Relaxed structures: amorphous SiO2/HfO2 with an oxide layer of 50% Al and 50% Tb

Each slab has the added oxide between SiO2 below and HfO2 above. Learned potentials melted, quenched and relaxed it. DFT then relaxed only its middle, for up to 12 steps.

A slab (Al4Hf24O108Si24Tb4), relaxed in r2SCAN:
164
Lattice="10.5 0 0 0 10.5 0 0 0 29" pbc="T T F"
O 4.016 4.548 5.389
O 1.372 5.433 5.508
O 9.2 5.596 5.461
O 5.059 8.904 5.47
O 6.581 5.103 5.595
O 3.246 7.139 5.568
O 7.426 7.683 5.634
O 7.062 10.428 5.707
O 5.934 2.507 5.753
O 2.529 9.743 5.847
O 8.515 2.015 5.856
O 0.161 3.307 6.029
Si 2.9 5.617 5.976
Si 7.759 6.128 6.043
Si 5.436 4.038 6.06
Si 3.629 8.592 6.14
Si 6.535 8.962 6.136
O 0.315 0.647 6.159
Si 0.003 4.905 6.182
Si 7.073 1.446 6.286
Si 9.963 1.967 6.559
Si 1.467 10.311 6.932
O 2.956 5.472 7.602
O 5.168 4.098 7.676
O 7.894 6.068 7.654
O 0.84 8.974 7.65
O 10.377 5.223 7.781
O 3.792 8.636 7.776
O 6.391 8.9 7.775
O 7.075 1.338 7.905
O 2.117 0.875 8.005
O 5.305 6.587 8.135
O 9.82 1.981 8.179
Si 4.356 5.309 8.4
O 4.625 1.343 8.484
Si 5.158 8.145 8.517
Si 9.157 5.873 8.634
O 9.586 7.387 9.075
Si 0.081 8.696 9.106
Si 3.157 1.246 9.155
Si 6.083 1.406 9.189
O 9.705 10.089 9.379
Si 9.911 1.195 9.586
O 8.629 4.855 9.761
O 2.852 2.653 9.917
O 4.012 5.161 9.935
O 5.447 8.298 10.114
O 6.445 0.16 10.169
O 3.309 0.049 10.291
O 0.841 1.468 10.273
O 5.975 2.624 10.285
O 1.085 8.353 10.315
O 8.828 2.122 10.449
Si 9.162 3.699 10.744
O 0.275 3.884 10.783
Si 1.577 2.869 10.963
Si 6.213 9.361 11.09
Si 3.676 5.07 11.512
Si 3.787 0.167 11.812
Si 5.436 2.707 11.832
O 2.338 4.174 11.84
O 7.525 9.012 11.956
O 4.924 4.21 12.125
O 3.415 6.544 12.074
O 10.25 10.405 12.08
O 4.192 1.671 12.157
O 8.737 4.144 12.235
Tb 1.674 7.722 12.215
O 5.019 9.698 12.226
O 1.306 2.124 12.534
O 2.45 10.16 12.735
Si 0.975 0.568 12.822
Al 8.989 9.45 12.832
O 6.585 2.309 12.886
Al 7.629 3.556 13.464
O 10.063 8.187 13.461
Tb 0.337 4.169 13.574
O 1.22 6.204 13.985
O 6.743 4.832 14.253
O 8.536 10.427 14.251
O 0.735 0.371 14.434
O 8.995 2.856 14.372
O 9.292 5.533 14.785
Hf 10.462 7.176 15.1
Tb 6.594 10.149 15.193
Hf 9.616 1.321 15.309
O 0.926 2.953 15.295
Tb 2.703 10.206 15.374
O 3.507 1.619 15.501
Hf 7.536 5.903 15.575
O 7.475 7.987 15.601
O 4.581 9.067 15.575
Al 2.51 2.927 16.074
O 7.628 1.509 16.239
O 1.235 8.239 16.267
O 2.801 4.496 16.897
O 7.098 4.553 17.116
O 9.276 6.668 17.058
O 9.378 9.553 17.266
O 10.01 1.622 17.407
O 6.389 9.728 17.401
Hf 4.635 8.494 17.49
Hf 8.158 2.856 17.623
O 2.856 9.798 17.584
O 2.045 2.165 17.657
O 9.966 3.887 17.747
O 6.029 7.005 17.672
Hf 7.982 8.192 17.69
Al 1.615 8.191 18.003
O 3.207 7.225 18.101
Si 0.629 2.725 18.317
Hf 2.758 5.302 18.632
O 0.94 6.635 18.749
Hf 9.692 0.108 18.919
Hf 6.429 5.423 18.915
Hf 9.748 5.639 18.86
Hf 2.717 0.678 19.018
O 7.908 1.449 19.019
O 4.54 1.469 18.956
Hf 6.166 0.367 19.071
O 8.061 6.72 19.233
O 1.171 4.027 19.339
O 4.583 4.63 19.28
O 0.978 9.388 19.277
O 7.964 4.101 19.411
O 4.706 9.346 19.406
O 0.726 1.522 19.492
O 8.009 9.405 19.451
O 2.777 5.314 21.044
O 6.279 5.316 21.044
O 9.777 5.314 21.043
O 2.776 0.067 21.056
O 6.279 0.065 21.054
O 9.776 0.066 21.059
O 2.778 2.786 21.243
O 6.275 2.787 21.244
O 9.776 2.787 21.245
O 2.777 8.04 21.248
O 6.276 8.039 21.247
O 9.777 8.039 21.249
Hf 1.027 3.901 21.525
Hf 4.526 3.9 21.528
Hf 8.025 3.901 21.526
Hf 1.027 9.154 21.541
Hf 4.528 9.152 21.538
Hf 8.027 9.153 21.539
Hf 2.777 1.317 22.638
Hf 6.276 1.315 22.637
Hf 9.775 1.319 22.64
Hf 2.776 6.562 22.63
Hf 6.276 6.562 22.63
Hf 9.776 6.561 22.631
O 1.028 0.02 23.015
O 4.531 0.018 23.012
O 8.025 0.02 23.015
O 1.026 5.266 23
O 4.528 5.266 23.001
O 8.029 5.267 23
O 1.027 2.462 23.055
O 4.525 2.46 23.058
O 8.024 2.462 23.056
O 1.027 7.706 23.059
O 4.525 7.706 23.06
O 8.024 7.707 23.059

A slab (Al4Hf24O108Si24Tb4), relaxed in r2SCAN:
164
Lattice="10.5 0 0 0 10.5 0 0 0 29" pbc="T T F"
O 6.726 3.791 5.193
O 4.233 2.712 5.263
O 1.91 1.123 5.652
O 9.252 4.657 5.689
Si 5.255 3.833 5.878
O 4.84 5.424 5.856
O 0.233 6.815 6.006
O 0.331 9.541 6.028
Si 3.357 1.663 6.179
Si 7.985 3.82 6.221
O 4.16 0.255 6.407
O 8.288 2.269 6.539
O 8.543 8.26 6.481
Si 10.364 5.351 6.644
Si 10.164 8.204 6.641
Si 1.011 0.326 6.754
O 1.026 4.237 6.787
O 6.202 9.382 6.88
O 4.175 7.852 7.013
Si 4.406 6.244 7.222
Si 4.647 9.438 7.26
O 10.489 1.35 7.459
O 2.946 2.609 7.46
O 5.408 3.419 7.474
Si 7.622 9.087 7.534
O 7.623 4.59 7.611
O 3.037 5.492 7.613
Si 8.918 1.454 7.777
Si 2.288 4.052 7.788
O 8.337 10.475 7.871
O 1.908 10.267 7.978
O 9.9 5.67 8.176
O 10.433 8.205 8.255
O 5.475 5.844 8.431
Si 6.268 4.406 8.464
O 4.267 9.809 8.801
O 7.386 8.302 8.919
O 8.599 2.178 9.175
Si 10.288 6.881 9.182
O 1.922 3.966 9.34
Si 2.808 10.254 9.306
O 6.473 3.721 9.877
O 1.182 6.474 9.887
O 2.745 1.132 10.244
O 9.206 7.124 10.333
Si 7.6 2.659 10.374
Si 7.745 7.799 10.448
Si 1.435 4.978 10.505
O 2.449 9.335 10.638
O 6.765 1.246 10.708
O 0.073 4.409 11.105
O 7.83 9.235 11.187
O 6.952 6.834 11.473
Si 2.456 0.195 11.574
Si 7.724 0.249 11.59
O 2.588 5.078 11.624
O 9.235 0.837 11.713
O 7.91 3.183 11.859
O 1.124 0.255 12.428
O 3.657 0.521 12.66
Tb 5.521 2.202 12.901
Tb 9.745 3.917 12.911
O 6.985 0.314 13.034
Si 10.168 0.556 13.044
Si 2.856 4.744 13.186
Al 7.168 6.447 13.193
O 3.979 3.578 13.258
O 8.708 5.662 13.782
O 3.273 6.212 13.814
O 10.252 1.92 13.927
O 1.495 4.17 13.916
O 9.5 9.864 13.869
O 6.111 5.232 13.978
O 7.178 8.018 14.092
O 3.417 8.94 14.143
Al 7.796 9.664 14.106
Si 3.478 0.058 14.285
Si 3.387 7.45 14.826
O 4.857 0.719 14.851
O 6.564 2.721 14.88
O 2.269 0.765 15.034
Si 6.113 4.304 15.309
Tb 1.213 2.594 15.45
Al 8.823 5.476 15.527
O 7.239 10.261 15.675
Al 6.244 1.218 15.845
O 4.753 7.375 15.761
O 9.854 4.093 15.988
O 2.312 7.392 16.029
O 4.75 4.035 16.152
O 7.289 4.93 16.275
O 8.867 7.062 16.283
Tb 6.783 8.062 16.282
O 5.739 1.544 17.542
Hf 3.591 7.313 17.571
O 0.34 2.085 17.73
O 2.6 5.401 17.701
O 8.287 1.999 17.782
O 3.091 2.141 17.842
O 5.439 9.085 17.872
O 0.201 9.241 17.923
O 8.18 9.201 17.949
O 2.921 9.284 17.851
Hf 9.477 3.711 17.985
Hf 4.025 4.037 18.027
O 10.319 5.637 18.128
O 5.112 5.868 18.067
Hf 9.541 7.547 18.089
Hf 4.1 0.336 18.265
Hf 9.361 0.348 18.327
O 7.796 7.104 19.043
O 7.815 4.039 19.169
Hf 6.814 2.111 19.277
Hf 1.61 2.167 19.425
Hf 1.412 5.586 19.408
O 2.557 7.319 19.403
Hf 1.569 9.148 19.427
Hf 6.694 9.069 19.442
Hf 6.49 5.651 19.461
O 2.681 0.417 19.739
O 7.904 0.416 19.729
O 5.35 3.725 19.683
O 2.621 3.907 19.689
O 0.087 3.726 19.802
O 0.136 0.443 19.882
O 5.379 0.383 19.855
O 0.11 7.472 19.908
O 5.494 7.452 20.022
O 1.288 2.138 21.543
O 6.538 2.14 21.543
O 1.286 5.628 21.545
O 6.537 5.63 21.545
O 1.284 9.129 21.541
O 6.534 9.134 21.539
O 4.011 2.13 21.743
O 9.259 2.132 21.737
O 4.008 5.628 21.744
O 9.258 5.631 21.741
O 4.006 9.126 21.737
O 9.257 9.132 21.731
Hf 5.12 0.378 22.025
Hf 10.372 0.382 22.023
Hf 5.125 3.88 22.031
Hf 10.375 3.881 22.027
Hf 5.12 7.378 22.027
Hf 10.371 7.381 22.024
Hf 2.536 2.128 23.13
Hf 7.786 2.13 23.127
Hf 2.534 5.625 23.132
Hf 7.786 5.631 23.13
Hf 2.533 9.124 23.128
Hf 7.785 9.13 23.123
O 1.238 0.382 23.497
O 6.489 0.384 23.496
O 8.93 0.378 23.548
O 1.241 3.88 23.505
O 6.492 3.883 23.506
O 1.238 7.377 23.5
O 6.49 7.385 23.498
O 8.93 7.384 23.549
O 3.678 0.373 23.55
O 3.684 3.876 23.557
O 8.934 3.879 23.55
O 3.679 7.378 23.555

A slab (Al4Hf24O108Si24Tb4), relaxed in r2SCAN:
164
Lattice="10.5 0 0 0 10.5 0 0 0 29" pbc="T T F"
O 2.177 1.953 5.012
O 4.917 3.121 5.274
O 10.025 1.533 5.43
O 7.594 2.522 5.526
O 1.139 9.95 5.532
O 7.888 10.375 5.659
Si 1.027 1.058 5.79
Si 3.613 2.255 5.785
O 4.228 0.771 5.959
Si 8.544 1.323 6.074
Si 6.32 3.353 6.111
O 6.665 4.953 6.118
O 7.317 7.693 6.056
O 0.892 7.412 6.27
O 9.104 5.886 6.391
O 3.289 8.769 6.41
O 0.946 4.78 6.613
Si 1.653 8.799 6.579
Si 7.544 6.204 6.698
Si 7.343 9.203 6.659
Si 0.102 6.146 6.92
Si 4.272 9.977 6.928
O 3.107 3.1 7.085
O 5.803 9.532 7.051
O 1.308 1.248 7.396
O 6.145 2.661 7.589
Si 2.081 4.221 7.62
O 8.712 1.345 7.719
O 8.376 9.32 7.939
O 3.034 5.487 7.976
O 1.35 9.315 8.12
O 3.615 0.023 8.313
O 7.179 6.339 8.277
Si 2.012 0.276 8.507
O 10.498 6.438 8.5
O 4.716 7.444 8.707
Si 8.544 0.18 8.843
O 1.456 3.508 8.91
Si 6.115 3.547 8.995
O 5.105 4.766 9.042
Si 4.082 6.037 9.057
O 7.569 4.156 9.469
O 7.109 0.278 9.708
Si 7.614 5.77 9.733
O 9.767 0.079 9.851
O 1.762 0.62 10.12
O 5.678 2.537 10.131
Si 0.075 6.254 10.125
Tb 5.173 8.793 10.32
O 8.99 6.222 10.432
Si 1.288 3.475 10.511
O 3.304 6.162 10.484
Si 6.3 1.242 10.836
O 10.483 2.486 10.768
O 0.734 4.944 10.843
O 6.534 6.412 10.76
O 0.921 7.446 10.78
Si 0.204 0.889 10.867
O 3.144 8.793 10.864
O 4.844 0.497 11.108
O 2.559 2.784 11.25
Si 2.504 7.377 11.267
Al 3.189 1.131 11.398
O 7.313 1.553 12
O 5.604 8.15 12.341
O 0.034 0.526 12.389
Si 6.389 6.776 12.36
O 2.651 7.014 12.821
O 2.697 0.379 12.912
O 5.726 5.486 13.097
O 7.816 7.037 13.117
O 8.822 4.564 13.285
Tb 8.678 2.458 13.352
O 4.954 1.077 14.023
Si 8.657 5.962 14.006
O 1.089 8.946 14.136
Si 3.702 0.151 14.196
Al 2.586 7.991 14.198
Hf 0.782 0.436 14.328
O 0.905 2.52 14.407
O 9.971 6.64 14.586
O 3.953 9.092 14.614
O 9.262 0.695 14.684
O 6.944 2.919 14.836
Hf 5.787 4.694 14.849
O 4.219 3.548 15.121
O 2.692 0.804 15.344
O 6.825 0.036 15.446
Al 5.914 1.584 15.374
O 7.656 5.748 15.376
Hf 2.412 2.865 15.605
O 2.082 7.203 15.716
Hf 0.123 8.052 15.797
O 4.813 6.209 15.86
O 8.585 8.845 15.902
Si 8.399 10.469 15.859
Tb 6.215 8.31 15.957
O 0.463 10.002 16.39
Al 3.21 6.236 16.654
O 5.203 1.696 17.006
O 2.386 4.653 16.955
O 8.561 0.917 17.179
O 1.586 2.272 17.29
Hf 8.312 5.651 17.395
O 9.983 6.936 17.448
O 7.048 4.016 17.616
O 9.693 4.074 17.573
O 6.873 6.987 17.623
O 6.125 9.4 17.874
O 3.408 7.087 18.14
Tb 1.19 0.307 18.3
Hf 8.451 2.512 18.274
Hf 1.048 3.916 18.364
Hf 5.043 0.381 18.599
Hf 5.233 3.556 18.599
O 3.259 10.036 18.558
O 10.296 2.056 19.021
O 3.643 2.348 18.952
O 6.585 1.997 19.108
Hf 10.127 7.439 19.427
Hf 6.762 7.814 19.433
O 1.141 8.721 19.42
O 5.175 5.352 19.497
O 1.077 5.667 19.538
O 8.465 5.94 19.52
Hf 3.177 8.206 19.615
O 8.541 8.627 19.605
O 5.052 8.639 20.069
O 1.516 3.375 20.396
O 8.502 3.402 20.361
O 4.952 0.778 20.724
O 5.057 3.264 20.72
O 1.49 0.892 20.766
O 8.519 0.997 20.855
Hf 3.23 2.313 20.971
Hf 10.24 2.298 21.049
Hf 6.843 2.341 21.124
O 3.223 6.748 21.349
O 6.725 6.747 21.343
O 10.237 6.744 21.348
Hf 1.495 5.21 21.547
Hf 4.995 5.214 21.546
Hf 8.5 5.211 21.546
O 3.244 4.225 22.044
O 6.745 4.228 22.043
O 3.228 9.319 22.026
O 6.733 9.32 22.014
O 10.228 9.315 22.028
O 10.243 4.221 22.053
Hf 1.474 10.417 22.573
Hf 4.975 10.419 22.563
Hf 8.476 10.419 22.574
O 3.234 1.255 22.728
O 6.732 1.255 22.73
O 10.235 1.251 22.746
Hf 6.731 7.655 23.149
Hf 10.234 7.647 23.156
Hf 3.231 7.651 23.154
O 1.485 6.396 23.293
O 4.984 6.4 23.287
O 8.485 6.402 23.284
O 1.48 8.837 23.874
O 4.987 8.841 23.866
O 8.474 8.84 23.874

A slab (Al4Hf24O108Si24Tb4), relaxed in r2SCAN:
164
Lattice="10.5 0 0 0 10.5 0 0 0 29" pbc="T T F"
O 4.544 0.043 5.447
O 7.251 0.693 5.363
O 0.292 7.362 5.394
O 1.915 9.595 5.518
O 9.718 9.804 5.479
O 3.735 7.748 5.588
O 5.562 2.706 5.836
O 0.119 4.393 5.811
Si 5.759 1.071 6
Si 0.486 8.895 5.963
Si 3.477 9.357 5.969
Si 8.717 0.44 6.095
O 9.642 1.796 6.093
O 4.323 5.068 6.093
Si 0.344 5.976 6.29
Si 3.5 6.407 6.55
Si 5.507 4.121 6.708
Si 10.071 3.192 6.805
O 6.832 5.11 6.84
O 1.92 6.02 6.768
O 9.479 6.137 7.22
O 5.866 0.78 7.596
O 8.721 3.647 7.57
O 0.529 8.757 7.597
O 3.595 9.379 7.597
O 8.28 10.356 7.566
Si 8.234 5.179 7.707
O 0.654 3.058 8.022
O 4.152 6.838 7.977
O 6.113 8.684 7.982
O 5.189 3.599 8.216
Si 6.819 10.139 8.249
Si 4.563 8.34 8.401
O 0.574 0.648 8.593
Si 0.458 9.596 8.969
O 7.784 5.868 9.084
Si 1.085 2.06 9.181
O 2.642 1.794 9.416
Si 5.489 3.563 9.784
O 1.321 8.477 9.85
O 9.678 9.765 9.945
O 7.112 10.227 9.854
O 4.441 8.485 10.001
O 6.723 2.544 10.116
O 5.793 4.994 10.478
Si 8.541 5.996 10.505
O 9.57 7.222 10.478
O 0.576 2.656 10.602
O 4.447 0.527 10.659
O 9.241 4.591 10.729
Si 3.451 1.78 10.822
O 4.288 3.139 10.751
Si 0.654 7.33 10.817
Si 8.418 10.157 10.843
O 1.213 5.818 10.864
Al 0.351 4.328 11.245
Si 4.302 9.52 11.227
O 8.684 1.28 11.362
Si 7.288 2.123 11.573
O 7.52 6.255 11.782
O 2.804 9.51 11.857
Si 6.389 5.114 11.955
O 8.333 9.257 12.131
O 2.666 1.865 12.224
O 0.705 8.043 12.328
O 7.27 3.592 12.392
O 5.396 9.294 12.39
O 6.442 1.197 12.566
Tb 0.497 1.529 12.759
O 0.247 3.781 12.949
Si 2.256 8.421 12.925
O 3.124 7.109 12.984
O 5.495 4.996 13.274
Si 5.809 10.458 13.465
Tb 9.397 8.455 13.819
O 4.499 0.599 14.138
Al 6.64 3.904 14.125
O 10.164 10.461 14.059
O 2.396 4.177 14.347
Hf 3.517 2.33 14.371
Si 0.748 4.417 14.41
O 2.005 9.035 14.37
O 6.857 9.845 14.548
O 1.765 1.454 14.627
O 0.577 6.009 14.583
O 7.725 4.971 14.871
Tb 2.777 6.417 14.993
O 5.978 2.674 15.085
O 10.477 3.552 15.537
Hf 1.066 10.349 15.638
O 0.028 8.592 15.911
O 8.057 7.666 16.019
O 3.91 7.92 16.044
O 3.656 2.746 16.239
Hf 7.259 9.502 16.48
Hf 7.442 5.736 16.581
Al 6.446 2.273 16.76
O 7.635 0.947 16.921
O 10.311 0.998 16.893
Al 0.061 2.738 17.05
O 2.274 0.212 17.406
O 2.588 6.005 17.41
O 5.685 6.152 17.446
O 6.983 3.831 17.482
Hf 9.924 7.775 17.519
O 9.216 5.821 17.57
Hf 4.14 7.39 17.829
O 5.884 9.064 17.765
O 5.252 1.49 17.867
Hf 3.195 2.024 17.953
O 1.464 3.251 17.986
O 8.771 9.316 18.003
O 9.361 2.862 18.434
Hf 9.07 0.759 18.644
O 0.941 8.267 18.633
Hf 2.21 4.928 19.044
Tb 5.555 4.596 19.11
O 3.669 3.517 19.184
O 3.803 8.885 19.17
Hf 1.98 9.807 19.242
Hf 5.404 10.392 19.191
Hf 9.104 4.681 19.267
O 0.339 0.578 19.646
O 7.27 0.705 19.668
O 3.626 0.808 19.701
O 0.327 5.599 19.654
O 7.443 5.669 19.691
O 3.857 6.058 19.662
O 2.07 4.695 21.34
O 5.569 4.693 21.338
O 9.066 4.696 21.341
O 2.071 9.946 21.337
O 5.568 9.942 21.339
O 9.066 9.945 21.336
O 2.07 1.972 21.533
O 5.568 1.969 21.533
O 9.068 1.972 21.532
O 2.068 7.221 21.531
O 5.568 7.218 21.533
O 9.067 7.22 21.532
Hf 0.318 0.858 21.82
Hf 3.818 0.855 21.824
Hf 7.318 0.855 21.823
Hf 0.317 6.106 21.824
Hf 3.817 6.104 21.821
Hf 7.317 6.104 21.824
Hf 2.07 3.441 22.924
Hf 5.569 3.44 22.922
Hf 9.068 3.44 22.923
Hf 2.069 8.691 22.92
Hf 5.569 8.688 22.922
Hf 9.068 8.691 22.92
O 0.318 2.293 23.348
O 7.319 2.291 23.349
O 0.318 4.734 23.297
O 3.819 4.732 23.295
O 7.316 4.731 23.296
O 0.318 7.544 23.348
O 3.817 7.54 23.346
O 7.318 7.541 23.349
O 0.317 9.984 23.289
O 3.817 9.981 23.296
O 7.319 9.982 23.295
O 3.818 2.291 23.35

A slab (Al4Hf24O108Si24Tb4), relaxed in r2SCAN:
164
Lattice="10.5 0 0 0 10.5 0 0 0 29" pbc="T T F"
O 6.674 5.241 5.3
O 9.338 4.465 5.441
O 5.724 2.921 5.544
O 8.583 6.984 5.529
O 5.652 0.36 5.674
O 0.932 2.723 5.817
O 3.814 4.537 5.755
O 0.122 8.522 5.772
O 7.84 9.416 5.768
Si 8.158 5.497 5.93
O 5.369 8.294 5.92
O 1.144 0.239 6.015
Si 5.435 4.437 5.999
O 3.397 1.702 6.107
O 3.029 6.829 6.136
Si 9.041 8.372 6.186
Si 5.002 1.686 6.29
Si 6.322 9.556 6.334
Si 0.051 3.935 6.394
Si 1.845 1.586 6.517
O 1.177 5.092 6.617
Si 1.333 9.261 6.618
Si 2.759 5.348 6.718
O 2.973 9.179 6.661
Si 4.019 7.942 6.752
O 7.944 1.409 7.197
O 5.596 4.886 7.561
O 8.157 5.403 7.557
O 5.412 1.902 7.835
O 9.838 3.473 7.789
O 8.956 8.503 7.808
O 6.14 9.698 7.952
O 1.737 1.59 8.137
O 4.577 7.365 8.188
O 0.969 8.95 8.175
Si 7.032 1.893 8.33
O 3.217 5.222 8.3
Si 8.679 4.283 8.607
Si 4.744 5.787 8.614
Si 9.995 9.21 8.82
O 9.903 0.354 8.87
O 7.448 3.324 9.066
Si 0.83 1.026 9.322
Si 6.185 10.026 9.491
O 6.974 0.881 9.728
O 9.211 4.975 9.972
O 4.639 10.145 10.02
O 1.821 10.407 9.989
O 5.123 5.851 10.16
O 9.611 8.674 10.289
O 6.795 8.748 10.441
O 0.759 2.011 10.646
Si 3.194 10.18 10.714
Si 8.28 8.435 11.166
Si 9.365 5.586 11.431
O 0.468 5.978 11.522
Tb 4.68 7.434 11.47
O 3.274 1.242 11.618
O 8.341 6.87 11.605
O 3.094 8.866 11.565
Si 1.76 2.199 11.901
O 2.073 3.776 11.956
Si 1.702 5.318 12.29
O 3.049 6.204 12.325
O 6.203 1.543 12.539
O 8.295 9.387 12.46
O 9.114 4.621 12.696
Si 4.651 1.36 12.771
O 1.156 1.673 13.309
O 4.574 10.358 13.382
Tb 7.893 0.565 13.52
O 3.948 2.459 13.652
O 1.484 5.447 13.938
O 3.939 7.96 13.975
Al 3.042 6.482 14.224
Al 8.938 4.643 14.407
O 4.332 5.271 14.505
Si 3.842 9.47 14.501
Al 3.773 3.627 14.826
O 7.316 4.271 14.863
O 10.166 3.47 15.136
O 2.546 10.126 15.195
O 9.551 0.671 15.261
Hf 0.746 1.78 15.252
O 9.583 5.993 15.43
O 7.442 9.794 15.373
O 2.205 3.432 15.625
O 4.924 9.474 15.782
Hf 0.876 5.149 15.897
Hf 5.902 5.149 15.862
O 2.369 6.667 15.936
O 6.589 7.204 15.904
Si 6.364 8.802 16.109
O 4.756 3.449 16.263
Hf 8.631 10.465 17.009
O 1.748 1.523 17.178
Tb 3.169 10.151 17.362
O 7.233 4.777 17.506
O 4.69 5.627 17.547
Tb 8.552 6.691 17.488
O 9.646 8.746 17.486
O 9.76 1.633 17.599
O 4.332 1.408 17.74
Hf 3.116 3.048 17.677
O 10.006 4.805 17.658
O 2.162 4.94 17.707
Al 3.107 6.601 17.652
O 6.808 9.115 17.666
O 7.291 1.368 17.841
O 3.987 8.171 17.848
Hf 8.416 3.175 18.152
O 1.637 7.027 18.757
O 1.629 10.087 18.983
Hf 0.581 1.383 19.128
O 6.925 6.816 19.103
Hf 5.699 1.603 19.152
Hf 0.73 5.043 19.216
Hf 5.82 5.096 19.168
Hf 5.491 8.28 19.177
Hf 0.305 8.546 19.201
O 1.712 3.088 19.279
O 4.439 3.313 19.447
O 6.966 3.279 19.509
O 9.748 6.714 19.594
O 4.867 10.22 19.623
O 9.698 3.234 19.682
O 9.653 10.306 19.668
O 4.425 6.617 19.777
O 0.386 1.481 21.302
O 5.634 1.472 21.298
O 0.38 4.99 21.299
O 5.628 4.976 21.293
O 0.388 8.495 21.31
O 5.636 8.471 21.301
O 3.105 1.479 21.495
O 8.355 1.48 21.498
O 3.099 4.979 21.486
O 8.352 4.985 21.493
O 3.106 8.482 21.498
O 8.358 8.484 21.505
Hf 4.215 3.23 21.775
Hf 9.465 3.234 21.779
Hf 4.219 6.728 21.776
Hf 9.47 6.734 21.789
Hf 4.221 10.229 21.781
Hf 9.474 10.234 21.793
Hf 1.632 1.483 22.887
Hf 6.881 1.477 22.886
Hf 1.631 4.982 22.883
Hf 6.877 4.978 22.881
Hf 1.637 8.484 22.893
Hf 6.882 8.476 22.889
O 0.331 3.241 23.253
O 2.775 3.233 23.305
O 5.58 3.229 23.252
O 8.022 3.23 23.304
O 0.339 6.738 23.263
O 2.781 6.728 23.304
O 5.584 6.721 23.255
O 8.027 6.727 23.314
O 0.337 10.242 23.274
O 2.78 10.234 23.31
O 5.585 10.225 23.259
O 8.027 10.23 23.316

A slab (Al4Hf24O108Si24Tb4), relaxed in r2SCAN:
164
Lattice="10.5 0 0 0 10.5 0 0 0 29" pbc="T T F"
O 9.456 5.36 5.333
O 4.896 7.964 5.329
O 6.75 5.894 5.355
O 4.37 0.25 5.63
O 0.571 7.324 5.63
O 1.628 4.806 5.716
O 2.514 9.02 5.731
O 4.18 5.397 5.787
Si 5.356 6.507 5.948
O 6.089 2.103 6.096
O 3.513 2.834 6.074
Si 0.357 5.767 6.069
Si 4.083 9.208 6.054
O 0.042 10.028 6.084
Si 8.049 5.33 6.16
Si 1.043 8.726 6.29
Si 4.574 1.642 6.448
Si 3.06 4.377 6.388
O 7.927 3.803 6.668
O 8.487 1.21 6.865
Si 7.349 2.369 7.077
Si 9.803 0.37 7.288
O 8.207 6.273 7.481
O 5.62 6.753 7.531
O 4.476 9.098 7.634
O 0.142 5.611 7.689
O 1.114 8.47 7.882
O 0.369 1.413 7.992
O 2.906 4.525 8.011
O 4.504 1.344 8.052
O 9.441 9.755 8.416
Si 4.758 7.742 8.468
O 6.78 2.412 8.613
Si 9.351 6.058 8.595
O 3.315 7.041 8.635
Si 0.017 8.71 9.04
Si 2.779 5.62 9.21
Si 5.461 1.785 9.262
O 9.585 7.443 9.318
Si 0.723 1.733 9.545
O 0.736 3.334 9.64
O 9.229 4.995 9.826
O 5.498 8.108 9.82
O 1.335 5.778 10.006
O 2.192 1.304 10.118
O 4.88 3.001 10.102
O 5.765 0.585 10.265
Si 0.223 4.612 10.423
O 3.623 5.172 10.521
O 0.737 9.013 10.457
O 10.111 1.127 10.554
Si 4.323 3.907 11.264
Si 5.956 7.919 11.368
O 7.302 7.087 11.472
Si 2.599 1.516 11.696
Si 5.409 0.356 11.832
O 3.778 0.462 12.046
O 3.146 3.042 11.997
O 0.109 4.566 12.011
Si 0.393 8.592 12.017
O 4.716 7.138 12.104
O 10.179 7.169 12.15
O 5.976 9.376 12.125
Si 10.196 0.924 12.184
O 5.479 4.564 12.186
Tb 8.535 5.7 12.548
O 1.248 1.334 12.574
O 10.044 9.847 12.628
Tb 1.819 6.014 12.708
O 5.999 1.47 12.828
O 9.004 1.708 12.836
O 1.775 8.393 12.883
Si 5.02 5.885 13.099
Al 7.517 1.962 13.667
O 3.655 5.484 13.774
O 6.374 6.343 13.896
O 7.574 3.69 14.061
O 1.115 6.457 14.629
O 8.779 6.265 14.724
O 7.24 0.864 15.029
Hf 1.887 8.53 15.018
Si 7.27 6.685 15.231
O 2.735 10.409 15.266
Tb 4.951 0.92 15.433
O 0.055 1.123 15.674
Al 7.148 3.984 15.719
O 3.357 7.728 15.909
O 7.166 8.156 15.868
Tb 8.932 10.146 15.865
Al 1.82 1.246 15.988
O 3.216 2.401 15.979
Hf 10.489 5.702 16.057
O 0.238 8.613 16.124
O 5.711 3.024 16.16
O 0.323 3.83 16.189
O 6.751 5.62 16.324
Al 4.149 3.556 16.928
O 8.197 3.354 16.969
O 4.168 5.258 17.437
O 1.332 6.375 17.434
O 5.548 0.608 17.501
Hf 10.133 2.443 17.492
O 9.076 6.319 17.532
O 8.561 1.014 17.705
O 1.445 1.307 17.737
Hf 3.244 7.119 17.821
O 8.746 8.903 17.816
Hf 6.987 7.783 18
Hf 6.743 2.318 18.09
O 5.021 8.376 18.13
Hf 0.053 7.813 18.272
O 2.047 8.73 18.427
O 4.771 3.1 18.554
O 10.095 3.762 18.94
Hf 1.561 0.031 19.315
O 7.045 3.875 19.34
Hf 5.172 4.949 19.35
Hf 8.794 5.101 19.261
Hf 5.229 10.165 19.263
O 6.802 6.34 19.407
Hf 8.713 10.313 19.38
O 6.996 9.084 19.524
O 3.469 0.579 19.719
O 6.837 1.088 19.745
O 10.319 1.188 19.748
O 3.709 6.37 19.718
O 10.424 9.245 19.651
O 10.148 6.553 19.803
O 1.654 5.179 21.421
O 5.161 5.18 21.423
O 8.655 5.176 21.424
O 1.654 10.429 21.42
O 5.164 10.429 21.422
O 8.655 10.427 21.425
O 1.653 2.452 21.613
O 5.156 2.454 21.615
O 8.653 2.452 21.621
O 1.656 7.703 21.613
O 5.158 7.704 21.616
O 8.656 7.702 21.618
Hf 3.406 1.34 21.904
Hf 6.905 1.336 21.91
Hf 10.403 1.337 21.907
Hf 3.407 6.59 21.904
Hf 6.907 6.587 21.908
Hf 10.405 6.588 21.906
Hf 1.655 3.923 23.002
Hf 5.156 3.923 23.005
Hf 8.655 3.923 23.008
Hf 1.657 9.173 23.003
Hf 5.159 9.173 23.005
Hf 8.658 9.172 23.007
O 3.404 2.776 23.428
O 6.903 2.773 23.435
O 10.406 2.775 23.432
O 3.405 5.216 23.374
O 6.905 5.213 23.381
O 10.404 5.215 23.379
O 3.407 8.026 23.43
O 6.907 8.022 23.434
O 10.409 8.025 23.43
O 3.407 10.466 23.373
O 6.906 10.463 23.383
O 10.406 10.465 23.38
